Relaxed crystal structures

SrRu2Te5 (I4/mcm), relaxed in r2SCAN:
{"group": "I4/mcm", "cell": {"a": 7.047, "c": 22.804}, "sites": [["Sr", "4a", 0, 0, 0.25], ["Ru", "8h", 0.1358, 0.6358, 0], ["Te", "4b", 0, 0.5, 0.25], ["Te", "16l", 0.1621, 0.6621, 0.4286]]}

SrRu2Te5 (P21/c), relaxed in r2SCAN:
{"group": "P2_1/c", "cell": {"a": 20.537, "b": 6.506, "c": 6.695, "beta": 100.88}, "sites": [["Sr", "4e", 0.4248, 0.507, 0.7042], ["Ru", "4e", 0.0796, -0.0012, 0.229], ["Ru", "4e", 0.2333, -0.009, 0.6736], ["Te", "4e", 0.1138, 0.6331, 0.1053], ["Te", "4e", 0.0448, 0.3654, 0.3476], ["Te", "4e", 0.2675, 0.6326, 0.5485], ["Te", "4e", 0.2052, 0.3641, 0.7957], ["Te", "4e", 0.4081, 0.013, 0.6942]]}

MgRu2Te5 (P21/c), no spin, relaxed in r2SCAN:
{"group": "P2_1/c", "cell": {"a": 18.498, "b": 6.502, "c": 6.688, "beta": 99.96}, "sites": [["Mg", "4e", 0.4363, 0.4706, 0.7487], ["Ru", "4e", 0.0884, -0.0006, 0.2244], ["Ru", "4e", 0.2628, -0.0068, 0.6679], ["Te", "4e", 0.1269, 0.6322, 0.1028], ["Te", "4e", 0.0494, 0.3661, 0.3449], ["Te", "4e", 0.2994, 0.6289, 0.5465], ["Te", "4e", 0.2261, 0.364, 0.7902], ["Te", "4e", 0.4132, 0.0586, 0.6563]]}

SrRu2Te5 (P21/c), relaxed in r2SCAN:
{"group": "P2_1/c", "cell": {"a": 49.786, "b": 6.493, "c": 6.69, "beta": 89.31}, "sites": [["Sr", "4e", 0.3665, 0.5027, 0.5105], ["Sr", "4e", 0.4317, 0.0016, 0.5064], ["Sr", "2b", 0.5, 0, 0], ["Ru", "4e", 0.0323, 0, 0.1795], ["Ru", "4e", 0.0969, -0.0001, 0.5384], ["Ru", "4e", 0.1614, 0.0002, 0.8973], ["Ru", "4e", 0.226, -0.0011, 0.2567], ["Ru", "4e", 0.288, -0.0093, 0.606], ["Te", "4e", 0.0464, 0.6333, 0.0388], ["Te", "4e", 0.111, 0.6333, 0.3977], ["Te", "4e", 0.1756, 0.6334, 0.7566], ["Te", "4e", 0.2398, 0.6334, 0.1118], ["Te", "4e", 0.3023, 0.6336, 0.4584], ["Te", "4e", 0.0182, 0.3667, 0.3201], ["Te", "4e", 0.0827, 0.3667, 0.679], ["Te", "4e", 0.1473, 0.3667, 0.0382], ["Te", "4e", 0.2119, 0.3657, 0.3966], ["Te", "4e", 0.277, 0.3643, 0.7446], ["Te", "4e", 0.3624, 0.0071, 0.5105], ["Te", "4e", 0.4329, 0.5017, 0.5062], ["Te", "2d", 0.5, 0, 0.5]]}

SrRu2Te5 (Pmn21), relaxed in r2SCAN:
{"group": "Pmn2_1", "cell": {"a": 4.133, "b": 98.864, "c": 5.237}, "sites": [["Sr", "2a", 0, 0.3496, 0.9262], ["Sr", "2a", 0, -0.3815, 0.9205], ["Sr", "2a", 0, 0.4159, 0.92], ["Sr", "2a", 0, -0.4494, 0.92], ["Sr", "2a", 0, 0.4832, 0.92], ["Ru", "2a", 0, 0.0163, -0.0027], ["Ru", "2a", 0, -0.0489, -0.0027], ["Ru", "2a", 0, 0.0814, -0.0027], ["Ru", "2a", 0, -0.114, -0.0027], ["Ru", "2a", 0, 0.1466, -0.0027], ["Ru", "2a", 0, -0.1792, -0.0028], ["Ru", "2a", 0, 0.2118, -0.0028], ["Ru", "2a", 0, -0.2443, -0.0026], ["Ru", "2a", 0, 0.277, -0.004], ["Ru", "2a", 0, -0.3086, 0.0128], ["Te", "2a", 0, -0.0076, 0.7751], ["Te", "2a", 0, -0.025, 0.2195], ["Te", "2a", 0, 0.0402, 0.2195], ["Te", "2a", 0, 0.0576, 0.7751], ["Te", "2a", 0, -0.0728, 0.7751], ["Te", "2a", 0, -0.0901, 0.2195], ["Te", "2a", 0, 0.1053, 0.2195], ["Te", "2a", 0, 0.1227, 0.7751], ["Te", "2a", 0, -0.1379, 0.7751], ["Te", "2a", 0, -0.1553, 0.2194], ["Te", "2a", 0, 0.1705, 0.2194], ["Te", "2a", 0, 0.1879, 0.775], ["Te", "2a", 0, -0.2031, 0.775], ["Te", "2a", 0, -0.2204, 0.2195], ["Te", "2a", 0, 0.2356, 0.2194], ["Te", "2a", 0, 0.253, 0.7751], ["Te", "2a", 0, -0.2682, 0.7747], ["Te", "2a", 0, -0.2856, 0.2213], ["Te", "2a", 0, 0.3009, 0.2277], ["Te", "2a", 0, 0.3176, 0.7855], ["Te", "2a", 0, -0.3468, 0.9185], ["Te", "2a", 0, 0.3825, 0.9202], ["Te", "2a", 0, -0.4156, 0.92], ["Te", "2a", 0, 0.4495, 0.92], ["Te", "2a", 0, -0.4831, 0.92]]}

SrRu2Te5 (Cmcm), relaxed in r2SCAN:
{"group": "Cmcm", "cell": {"a": 4.088, "b": 18.207, "c": 11.884}, "sites": [["Sr", "4c", 0, 0.5952, 0.25], ["Ru", "8f", 0, 0.3449, 0.4447], ["Te", "4c", 0, 0.4149, 0.25], ["Te", "8f", 0, 0.7583, 0.3887], ["Te", "8f", 0, 0.9205, 0.5307]]}

SrRu2Te5 (Pmn21), relaxed in r2SCAN:
{"group": "Pmn2_1", "cell": {"a": 4.055, "b": 7.422, "c": 16.111}, "sites": [["Sr", "2a", 0, 0.4668, 0.142], ["Ru", "2a", 0, -0.038, 0.1203], ["Ru", "2a", 0, 0.0028, 0.8482], ["Te", "2a", 0, 0.1679, -0.0117], ["Te", "2a", 0, 0.2126, 0.3834], ["Te", "2a", 0, 0.2271, 0.565], ["Te", "2a", 0, -0.2007, 0.2779], ["Te", "2a", 0, -0.1424, 0.6953]]}

SrRu2Te5 (Pca21), relaxed in r2SCAN:
{"group": "Pca2_1", "cell": {"a": 6.486, "b": 20.465, "c": 6.517}, "sites": [["Sr", "4a", 0.5064, 0.4261, 0.93], ["Ru", "4a", 0.5, 0.0788, 0.0217], ["Ru", "4a", -0.0077, 0.2298, 0.0308], ["Te", "4a", 0.3727, 0.0387, 0.3943], ["Te", "4a", 0.6268, 0.1172, 0.6491], ["Te", "4a", 0.3701, 0.1978, 0.154], ["Te", "4a", 0.6308, 0.2701, 0.8893], ["Te", "4a", 0.0121, 0.4084, 0.9294]]}

SrRu2Te5 (P-1), relaxed in r2SCAN:
{"group": "P-1", "cell": {"a": 22.746, "b": 6.456, "c": 6.645, "alpha": 90.24, "beta": 98.55, "gamma": 91.76}, "sites": [["Sr", "2i", 0.3351, 0.2757, 0.1593], ["Sr", "2i", 0.4738, 0.2313, 0.7366], ["Ru", "2i", 0.0708, 0.0066, 0.2181], ["Ru", "2i", 0.0727, 0.5093, 0.7187], ["Ru", "2i", 0.214, 0.0172, 0.642], ["Ru", "2i", 0.2062, 0.5288, 0.1414], ["Te", "2i", 0.1003, 0.6466, 0.0908], ["Te", "2i", 0.1047, 0.8771, 0.5928], ["Te", "2i", 0.0391, 0.3691, 0.3416], ["Te", "2i", 0.0412, 0.1373, 0.8399], ["Te", "2i", 0.2445, 0.6603, 0.5061], ["Te", "2i", 0.2446, 0.8794, 0.0144], ["Te", "2i", 0.1861, 0.3852, 0.7628], ["Te", "2i", 0.1831, 0.154, 0.2671], ["Te", "2i", 0.3326, 0.1661, 0.6554], ["Te", "2i", 0.4797, 0.2621, 0.2394]]}

SrRu2Te5 (C2/c), relaxed in r2SCAN:
{"group": "C2/c", "cell": {"a": 40.461, "b": 6.505, "c": 6.693, "beta": 91.75}, "sites": [["Sr", "8f", 0.0378, 0.2482, 0.0092], ["Ru", "8f", 0.1337, 0.2407, 0.4405], ["Ru", "8f", 0.2103, 0.2488, 0.8098], ["Te", "8f", 0.0456, 0.2574, 0.5108], ["Te", "8f", 0.1165, 0.1175, 0.0825], ["Te", "8f", 0.1476, 0.386, 0.805], ["Te", "8f", 0.1933, 0.1168, 0.4503], ["Te", "8f", 0.2277, 0.3845, 0.1743]]}

SrRu2Te5 (P21/c), relaxed in r2SCAN+rVV10:
{"group": "P2_1/c", "cell": {"a": 20.157, "b": 6.489, "c": 6.673, "beta": 100.43}, "sites": [["Sr", "4e", 0.426, 0.509, 0.7087], ["Ru", "4e", 0.0807, -0.0011, 0.2273], ["Ru", "4e", 0.2373, -0.0078, 0.6688], ["Te", "4e", 0.1154, 0.6325, 0.1034], ["Te", "4e", 0.0455, 0.3652, 0.3467], ["Te", "4e", 0.2701, 0.6319, 0.5434], ["Te", "4e", 0.2077, 0.3637, 0.7919], ["Te", "4e", 0.4052, 0.0172, 0.6952]]}

SrRu2Te5 (P21/c), relaxed in r2SCAN:
{"group": "P2_1/c", "cell": {"a": 39.956, "b": 6.495, "c": 6.691, "beta": 91.3}, "sites": [["Sr", "4e", 0.0435, 0.0024, 0.256], ["Sr", "4e", 0.1239, 0.5032, 0.2687], ["Ru", "4e", 0.2215, 0.5093, 0.6954], ["Ru", "4e", 0.2989, 0.5011, 0.0608], ["Ru", "4e", 0.3793, 0.0002, 0.9367], ["Ru", "4e", 0.4598, 0.5001, 0.8122], ["Te", "4e", 0.041, 0.5026, 0.2558], ["Te", "4e", 0.1294, 0.0078, 0.2699], ["Te", "4e", 0.2038, 0.6334, 0.3391], ["Te", "4e", 0.2353, 0.1357, 0.5595], ["Te", "4e", 0.2817, 0.6333, 0.702], ["Te", "4e", 0.3164, 0.1343, 0.9245], ["Te", "4e", 0.3617, 0.6335, 0.0738], ["Te", "4e", 0.3969, 0.1333, 0.2995], ["Te", "4e", 0.4422, 0.6333, 0.4493], ["Te", "4e", 0.4774, 0.1334, 0.6752]]}
